Relaxed structures: Fm-3m CdF2(110) on I-42d CuBSe2(101)

4 cells of CdF2(110) on 3 of CuBSe2(101), with [1-11] along [1-3-1]; the film is strained by +4.0% and +2.2% in the plane and −3.4% along its normal. The learned potential PET-MAD placed the film on the substrate, for up to three pairs of terminations. DFT then relaxed up to 6 Å on each side of the interface, with the rest of the substrate held and the rest of the film rigid, and the same atoms of each slab alone.

The interface (24 B, 40 Cd, 24 Cu, 80 F and 48 Se atoms), relaxed in r2SCAN+rVV10:
216
Lattice="7.91 5.4954 0 -7.91 5.4954 0 0 0 50.4" pbc="T T F"
Se -3.991 6.02 7.359
Se 1.282 6.02 7.359
Se 6.555 6.02 7.359
Se -1.547 3.812 8.057
Se 3.727 3.812 8.057
Se 1.09 9.307 8.057
B -2.347 1.992 8.242
B -4.984 7.487 8.242
B 0.29 7.487 8.242
B -2.644 5.412 8.777
B 2.629 5.412 8.777
B -0.008 10.907 8.777
Se 1.237 1.632 9.172
Se -1.399 7.128 9.172
Se 3.874 7.128 9.172
Cu -0.058 3.471 9.905
Cu -2.695 8.966 9.905
Cu 2.579 8.966 9.905
Se -3.705 5.069 10.531
Se 1.568 5.069 10.531
Se 6.841 5.069 10.531
Cu -5.27 6.785 11.064
Cu 0.004 6.785 11.064
Cu 5.277 6.785 11.064
Se -1.321 3.096 11.88
Se 3.953 3.096 11.88
Se 1.316 8.592 11.88
B -2.639 4.658 12.255
B 2.634 4.658 12.255
B -0.002 10.153 12.255
Se 1.075 0.86 12.823
Se -1.562 6.356 12.823
Se 3.712 6.356 12.823
B 0 2.55 13.402
B -2.637 8.046 13.402
B 2.637 8.046 13.402
Se -3.955 4.124 13.767
Se 1.318 4.124 13.767
Se -1.318 9.619 13.767
Cu -5.273 5.931 14.558
Cu 0 5.931 14.558
Cu 5.273 5.931 14.558
Se -1.075 2.125 15.137
Se -3.712 7.621 15.137
Se 1.562 7.621 15.137
Cu -2.637 3.815 15.715
Cu 2.637 3.815 15.715
Cu 0 9.311 15.715
Se -6.592 5.622 16.507
Se -1.318 5.622 16.507
Se 3.955 5.622 16.507
B 0 1.7 16.872
B -2.637 7.196 16.872
B 2.637 7.196 16.872
Se -4.198 3.39 17.45
Se 1.075 3.39 17.45
Se -1.562 8.886 17.45
B -5.273 5.08 18.028
B 0 5.08 18.028
B 5.273 5.08 18.028
Se -1.318 1.158 18.393
Se -3.955 6.654 18.393
Se 1.318 6.654 18.393
Cu -2.637 2.965 19.185
Cu 2.637 2.965 19.185
Cu 0 8.461 19.185
Se -6.346 4.641 19.767
Se -1.079 4.661 19.759
Se 4.184 4.662 19.758
Cu -0.017 0.805 20.334
Cu -2.692 6.303 20.374
Cu 2.565 6.305 20.394
Se 1.285 2.63 21.081
Se -1.356 8.124 21.088
Se 3.932 8.11 21.091
B -5.279 4.175 21.502
B -0.001 4.2 21.485
B 5.26 4.195 21.482
Se -4.238 5.876 22.112
Se 1.013 5.896 22.144
Se 6.353 5.875 22.054
B -2.673 2.07 22.598
B 2.565 2.09 22.614
B -0.128 7.6 22.656
Se -1.38 3.701 22.956
Se 3.899 3.666 22.967
Se 1.282 9.138 23.023
Cu 0.204 0.192 23.553
Cu 2.865 5.731 23.551
Cu -2.42 5.773 23.585
Se 1.702 1.766 24.428
Se 4.554 7.121 24.451
Se -0.923 7.308 24.54
Cu 2.484 8.02 24.648
Cu -0.15 3.153 24.753
Cu -2.905 8.373 24.858
F 4.169 4.141 26.258
F 1.422 7.782 26.281
F -0.592 2.105 26.382
F -3.733 4.181 26.415
F 0.311 4.645 26.351
Cd -1.847 5.411 26.416
Cd -5.536 5.521 26.419
F -3.613 6.893 26.497
F 0.223 10.292 26.515
Cd 2.254 5.671 26.59
Cd 6.105 5.697 26.553
F 4.159 6.556 27.182
F 2.096 1.48 28.139
F -1.404 6.896 28.051
Cd -3.748 8.376 28.202
Cd 0.283 8.45 28.188
F -1.788 9.617 28.227
Cd 0.22 2.864 28.317
F -5.637 4.222 28.304
F -1.754 4.176 28.29
F 2.21 4.151 28.266
Cd -3.73 2.878 28.381
F -1.648 1.484 28.534
F 2.037 6.973 28.516
F -3.674 6.983 29.981
F 4.183 4.223 30.113
F -3.701 4.312 30.149
F 0.238 4.275 30.11
Cd -5.7 5.628 30.114
Cd -1.697 5.649 30.096
F 0.228 9.776 30.075
F 0.346 1.494 30.173
Cd 2.204 5.587 30.178
Cd 6.154 5.556 30.164
F 0.138 7.01 30.187
F 4.172 6.958 30.179
F -1.738 1.502 31.96
Cd -3.716 2.86 31.959
Cd 0.239 2.86 31.959
F -5.693 4.218 31.96
F -1.738 4.218 31.96
F 2.217 4.218 31.96
F -5.693 6.997 31.96
F -1.738 6.997 31.96
F 2.217 6.997 31.96
Cd -3.716 8.355 31.959
Cd 0.239 8.355 31.959
F -1.738 9.713 31.96
F 0.239 1.47 33.797
F -3.716 4.249 33.797
F 0.239 4.249 33.797
F 4.194 4.249 33.797
Cd -5.693 5.608 33.797
Cd -1.738 5.608 33.797
Cd 2.216 5.608 33.797
Cd 6.171 5.608 33.797
F -3.716 6.965 33.797
F 0.239 6.965 33.797
F 4.194 6.965 33.797
F 0.239 9.745 33.797
F -1.738 1.502 35.635
Cd -3.716 2.86 35.634
Cd 0.239 2.86 35.634
F -5.693 4.218 35.635
F -1.738 4.218 35.635
F 2.217 4.218 35.635
F -5.693 6.997 35.635
F -1.738 6.997 35.635
F 2.217 6.997 35.635
Cd -3.716 8.355 35.634
Cd 0.239 8.355 35.634
F -1.738 9.713 35.635
F 0.239 1.47 37.473
F -3.716 4.249 37.473
F 0.239 4.249 37.473
F 4.194 4.249 37.473
Cd -5.693 5.608 37.472
Cd -1.738 5.608 37.472
Cd 2.216 5.608 37.472
Cd 6.171 5.608 37.472
F -3.716 6.965 37.473
F 0.239 6.965 37.473
F 4.194 6.965 37.473
F 0.239 9.745 37.473
F -1.733 1.498 39.307
Cd -3.715 2.861 39.272
Cd 0.24 2.861 39.272
F -5.697 4.219 39.309
F -1.742 4.219 39.309
F 2.213 4.219 39.309
F -5.688 6.994 39.307
F -1.733 6.994 39.307
F 2.222 6.994 39.307
Cd -3.715 8.356 39.272
Cd 0.24 8.356 39.272
F -1.742 9.715 39.309
F 0.248 1.436 41.087
F -3.721 4.285 41.085
F 0.234 4.285 41.085
F 4.188 4.285 41.085
F -3.707 6.931 41.087
F 0.248 6.931 41.087
F 4.203 6.931 41.087
F 0.234 9.78 41.085
Cd -5.692 5.609 41.225
Cd -1.737 5.609 41.225
Cd 2.218 5.609 41.225
Cd 6.173 5.609 41.225
Cd -3.713 2.862 42.797
Cd 0.242 2.862 42.797
Cd -3.713 8.357 42.797
Cd 0.242 8.357 42.797
F -1.715 1.594 42.985
F 2.24 1.594 42.985
F -5.714 4.13 42.987
F -1.759 4.13 42.987
F 2.196 4.13 42.987
F -1.715 7.089 42.985
F 2.24 7.089 42.985
F -1.759 9.626 42.987

The strained slab of Fm-3m CdF2(110) alone (40 Cd and 80 F atoms), relaxed in r2SCAN+rVV10:
120
Lattice="7.91 5.4954 0 -7.91 5.4954 0 0 0 30.24" pbc="T T F"
F 0.205 1.35 6.869
F -3.708 4.314 6.868
F 0.246 4.314 6.868
F 4.2 4.313 6.867
F -3.749 6.846 6.868
F 0.206 6.847 6.868
F 4.16 6.846 6.866
F 0.244 9.809 6.869
Cd -5.707 5.579 7.044
Cd -1.751 5.58 7.044
Cd 2.203 5.58 7.043
Cd 6.158 5.579 7.044
Cd -3.73 2.831 8.626
Cd 0.225 2.831 8.627
Cd -3.73 8.328 8.627
Cd 0.225 8.327 8.627
F -1.76 1.506 8.749
F -1.743 4.156 8.749
F 2.21 4.157 8.748
F -5.716 7.003 8.749
F -1.762 7.003 8.75
F 2.193 7.002 8.748
F -1.743 9.651 8.749
F -5.699 4.155 8.75
F 0.22 1.442 10.526
F -3.727 4.22 10.526
F 0.228 4.221 10.526
F 4.184 4.221 10.527
F -3.734 6.937 10.526
F 0.22 6.936 10.527
F 4.176 6.937 10.527
F 0.229 9.716 10.526
Cd -5.708 5.579 10.566
Cd -1.754 5.579 10.566
Cd 2.202 5.579 10.566
Cd 6.157 5.579 10.566
F -1.752 1.472 12.365
Cd -3.73 2.831 12.364
Cd 0.225 2.831 12.364
F -5.708 4.189 12.365
F -1.753 4.189 12.365
F 2.202 4.189 12.365
F -5.707 6.968 12.365
F -1.752 6.968 12.365
F 2.203 6.968 12.365
Cd -3.73 8.326 12.364
Cd 0.225 8.326 12.364
F -1.753 9.684 12.365
F 0.225 1.441 14.203
F -3.73 4.22 14.203
F 0.225 4.22 14.203
F 4.18 4.22 14.203
Cd -5.708 5.579 14.202
Cd -1.753 5.579 14.202
Cd 2.202 5.579 14.202
Cd 6.157 5.579 14.202
F -3.73 6.936 14.203
F 0.225 6.936 14.203
F 4.18 6.936 14.203
F 0.225 9.716 14.203
F -1.752 1.472 16.041
Cd -3.73 2.831 16.04
Cd 0.225 2.831 16.04
F -5.708 4.189 16.041
F -1.753 4.189 16.041
F 2.202 4.189 16.041
F -5.707 6.968 16.041
F -1.752 6.968 16.041
F 2.203 6.968 16.041
Cd -3.73 8.326 16.04
Cd 0.225 8.326 16.04
F -1.753 9.684 16.041
F 0.225 1.441 17.879
F -3.73 4.22 17.879
F 0.225 4.22 17.879
F 4.18 4.22 17.879
Cd -5.708 5.579 17.878
Cd -1.753 5.579 17.878
Cd 2.202 5.579 17.878
Cd 6.157 5.579 17.878
F -3.73 6.936 17.879
F 0.225 6.936 17.879
F 4.18 6.936 17.879
F 0.225 9.716 17.879
F -1.747 1.469 19.713
Cd -3.73 2.831 19.678
Cd 0.225 2.831 19.678
F -5.711 4.19 19.715
F -1.756 4.19 19.715
F 2.199 4.19 19.715
F -5.702 6.965 19.713
F -1.748 6.965 19.713
F 2.207 6.965 19.713
Cd -3.73 8.327 19.678
Cd 0.225 8.327 19.678
F -1.756 9.685 19.715
F 0.233 1.407 21.493
F -3.736 4.255 21.491
F 0.219 4.255 21.491
F 4.174 4.255 21.491
F -3.722 6.902 21.493
F 0.233 6.902 21.493
F 4.188 6.902 21.493
F 0.219 9.751 21.491
Cd -5.706 5.58 21.631
Cd -1.751 5.58 21.631
Cd 2.204 5.58 21.631
Cd 6.159 5.58 21.631
Cd -3.727 2.833 23.203
Cd 0.228 2.833 23.203
Cd -3.727 8.328 23.203
Cd 0.228 8.328 23.203
F -1.729 1.564 23.39
F 2.226 1.565 23.39
F -5.728 4.101 23.392
F -1.773 4.101 23.392
F 2.182 4.101 23.392
F -1.729 7.06 23.39
F 2.226 7.06 23.39
F -1.773 9.596 23.392

The interface (24 B, 40 Cd, 24 Cu, 80 F and 48 Se atoms), relaxed in r2SCAN+rVV10:
216
Lattice="7.91 5.4954 0 -7.91 5.4954 0 0 0 50.4" pbc="T T F"
Se -3.314 2.655 7.224
Se 1.959 2.655 7.224
Se -0.678 8.151 7.224
Cu 0.083 1.523 7.493
Cu -2.554 7.018 7.493
Cu 2.72 7.018 7.493
Cu -5.023 3.924 8.276
Cu 0.25 3.924 8.276
Cu 5.524 3.924 8.276
Se -4.029 6.006 8.825
Se 1.244 6.006 8.825
Se 6.517 6.006 8.825
B -2.696 2.156 9.124
B 2.577 2.156 9.124
B -0.06 7.652 9.124
Se -1.565 3.82 9.753
Se 3.709 3.82 9.753
Se 1.072 9.315 9.753
B 0.003 0.025 10.322
B -2.634 5.52 10.322
B 2.639 5.52 10.322
Se 1.303 1.599 10.689
Se -1.333 7.095 10.689
Se 3.94 7.095 10.689
Cu -0.002 3.41 11.478
Cu -2.639 8.906 11.478
Cu 2.634 8.906 11.478
Se -3.711 5.089 12.054
Se 1.562 5.089 12.054
Se 6.835 5.089 12.054
Cu -5.273 6.781 12.628
Cu 0 6.781 12.628
Cu 5.273 6.781 12.628
Se -1.318 3.092 13.42
Se 3.955 3.092 13.42
Se 1.318 8.588 13.42
B -2.637 4.666 13.785
B 2.637 4.666 13.785
B 0 10.161 13.785
Se 1.075 0.86 14.363
Se -1.562 6.356 14.363
Se 3.712 6.356 14.363
B 0 2.55 14.942
B -2.637 8.046 14.942
B 2.637 8.046 14.942
Se -3.955 4.124 15.306
Se 1.318 4.124 15.306
Se -1.318 9.619 15.306
Cu -5.273 5.931 16.098
Cu 0 5.931 16.098
Cu 5.273 5.931 16.098
Se -1.075 2.125 16.677
Se -3.712 7.621 16.677
Se 1.562 7.621 16.677
Cu -2.637 3.815 17.255
Cu 2.637 3.815 17.255
Cu 0 9.311 17.255
Se -6.592 5.622 18.047
Se -1.318 5.622 18.047
Se 3.955 5.622 18.047
B 0 1.7 18.412
B -2.637 7.196 18.412
B 2.637 7.196 18.412
Se -4.198 3.39 18.99
Se 1.075 3.39 18.99
Se -1.562 8.886 18.99
B -5.292 5.078 19.551
B -0.002 5.093 19.565
B 5.261 5.083 19.577
Se -1.323 1.147 19.942
Se -3.973 6.646 19.94
Se 1.32 6.654 19.941
Cu -2.59 2.982 20.677
Cu 2.63 2.958 20.803
Cu -0.044 8.425 20.814
Se -6.369 4.676 21.256
Se -1.078 4.682 21.28
Se 4.208 4.684 21.334
Cu -0.135 0.733 21.947
Cu -2.737 6.259 21.928
Cu 2.631 6.359 21.913
Se 1.174 2.584 22.618
Se 3.962 8.196 22.56
Se -1.467 8.086 22.671
B -5.29 4.25 22.957
B -0.026 4.284 23.017
B 5.253 4.317 23.122
B 0.289 7.705 23.44
B 2.834 2.251 23.554
Se 1.097 5.896 23.679
Se -4.274 5.902 23.767
Se 6.335 5.942 23.804
B -2.726 2.28 24.178
Se 1.291 9.125 24.353
Se 3.884 3.649 24.504
Se -1.277 3.775 24.528
F 4.473 7.592 25.327
F 1.26 1.542 26.415
Cd 7.281 5.663 26.49
F 1.066 4.377 26.61
Cd 2.89 5.632 26.567
F -2.719 7.034 26.621
F 5.075 5.242 26.705
Cd -0.892 5.64 26.7
Cd -4.733 5.707 26.699
F 1.042 6.978 26.651
F -2.935 4.386 26.774
F 1.241 10.054 26.951
F -0.959 1.574 28.206
Cd 1.121 2.886 28.284
F 3.253 7.044 28.277
F -0.92 9.728 28.333
F 3.143 4.211 28.356
F -4.798 7.077 28.441
Cd 1.142 8.392 28.406
Cd -2.81 8.452 28.359
Cd -2.831 2.967 28.467
F -0.845 4.22 28.474
F -0.834 7.047 28.501
F -4.776 4.211 28.593
F 1.056 1.53 30.153
F 1.175 4.291 30.201
F 5.086 4.337 30.221
Cd 3.134 5.642 30.194
Cd 7.049 5.657 30.175
F 1.223 7.003 30.206
F 5.111 7.022 30.22
F -2.837 7.055 30.229
F 1.064 9.809 30.235
F -2.788 4.355 30.298
Cd -4.811 5.684 30.259
Cd -0.82 5.655 30.259
F -0.84 1.555 32.047
Cd -2.818 2.913 32.047
Cd 1.137 2.913 32.047
F -4.795 4.271 32.047
F -0.84 4.271 32.047
F 3.115 4.271 32.047
F -4.795 7.05 32.047
F -0.84 7.05 32.047
F 3.115 7.05 32.047
Cd -2.818 8.409 32.047
Cd 1.137 8.409 32.047
F -0.84 9.766 32.047
F 1.137 1.523 33.885
F -2.818 4.302 33.885
F 1.137 4.302 33.885
F 5.092 4.302 33.885
Cd -4.795 5.661 33.884
Cd -0.84 5.661 33.884
Cd 3.115 5.661 33.884
Cd 7.069 5.661 33.884
F -2.818 7.019 33.885
F 1.137 7.019 33.885
F 5.092 7.019 33.885
F 1.137 9.798 33.885
F -0.84 1.555 35.723
Cd -2.818 2.913 35.722
Cd 1.137 2.913 35.722
F -4.795 4.271 35.723
F -0.84 4.271 35.723
F 3.115 4.271 35.723
F -4.795 7.05 35.723
F -0.84 7.05 35.723
F 3.115 7.05 35.723
Cd -2.818 8.409 35.722
Cd 1.137 8.409 35.722
F -0.84 9.766 35.723
F 1.137 1.523 37.561
F -2.818 4.302 37.561
F 1.137 4.302 37.561
F 5.092 4.302 37.561
Cd -4.795 5.661 37.56
Cd -0.84 5.661 37.56
Cd 3.115 5.661 37.56
Cd 7.069 5.661 37.56
F -2.818 7.019 37.561
F 1.137 7.019 37.561
F 5.092 7.019 37.561
F 1.137 9.798 37.561
F -0.835 1.552 39.395
Cd -2.817 2.914 39.36
Cd 1.138 2.914 39.36
F -4.799 4.272 39.397
F -0.844 4.272 39.397
F 3.111 4.272 39.397
F -4.79 7.047 39.395
F -0.835 7.047 39.395
F 3.12 7.047 39.395
Cd -2.817 8.409 39.36
Cd 1.138 8.409 39.36
F -0.844 9.768 39.397
F 1.146 1.489 41.175
F -2.823 4.338 41.173
F 1.132 4.338 41.173
F 5.087 4.338 41.173
F -2.809 6.984 41.175
F 1.146 6.984 41.175
F 5.101 6.984 41.175
F 1.132 9.833 41.173
Cd -4.794 5.662 41.313
Cd -0.839 5.662 41.313
Cd 3.116 5.662 41.313
Cd 7.071 5.662 41.313
Cd -2.815 2.915 42.885
Cd 1.14 2.915 42.885
Cd -2.815 8.411 42.885
Cd 1.14 8.411 42.885
F -0.817 1.647 43.073
F -4.815 4.183 43.074
F -0.86 4.184 43.074
F 3.094 4.184 43.074
F -4.772 7.142 43.073
F -0.817 7.142 43.073
F 3.138 7.142 43.073
F -0.86 9.679 43.074
